Relaxed point defects in Mn2Ir3Hf11Os8 (P-3m1)

Each is one defect in a periodic cell, named by the atoms that it adds and removes. Nearby atoms may have rearranged, and its site needn't be the most stable one. Unless it was free, the lattice is the bulk crystal's, which may come from another functional.

One interstitial O atom (Hf11Ir3Mn2OOs8, net moment 5 μB), relaxed in r2SCAN with the lattice free:
25
Lattice="4.5518 7.8839 0 0.0926 -15.8212 0.0423 -0.1186 15.8362 -5.6853" pbc="T T T"
Ir -0.069 7.908 -5.658
Ir 2.209 11.854 -5.658
O 1.073 15.136 -4.946
Hf 0.004 -2.517 -4.681
Hf 2.17 1.236 -4.681
Hf -0.015 5.252 -4.726
Hf 2.283 9.181 -4.704
Os -0.028 2.651 -3.807
Os 2.231 6.564 -3.807
Os 4.456 18.439 -3.828
Os 2.413 14.362 -3.64
Hf 2.276 3.929 -2.837
Hf -0.028 7.915 -2.838
Mn 4.474 7.916 -2.753
Hf 2.224 11.816 -2.838
Os 2.278 -6.584 -1.866
Os 0.016 -2.67 -1.888
Os 2.309 1.302 -1.888
Os -0.003 5.245 -1.865
Hf 2.268 -1.322 -0.966
Hf -0.017 2.551 -1.004
Hf 2.323 6.604 -1.004
Hf 4.576 2.601 -0.922
Mn 4.4 -7.809 -0.132
Ir 2.3 3.915 -0.007
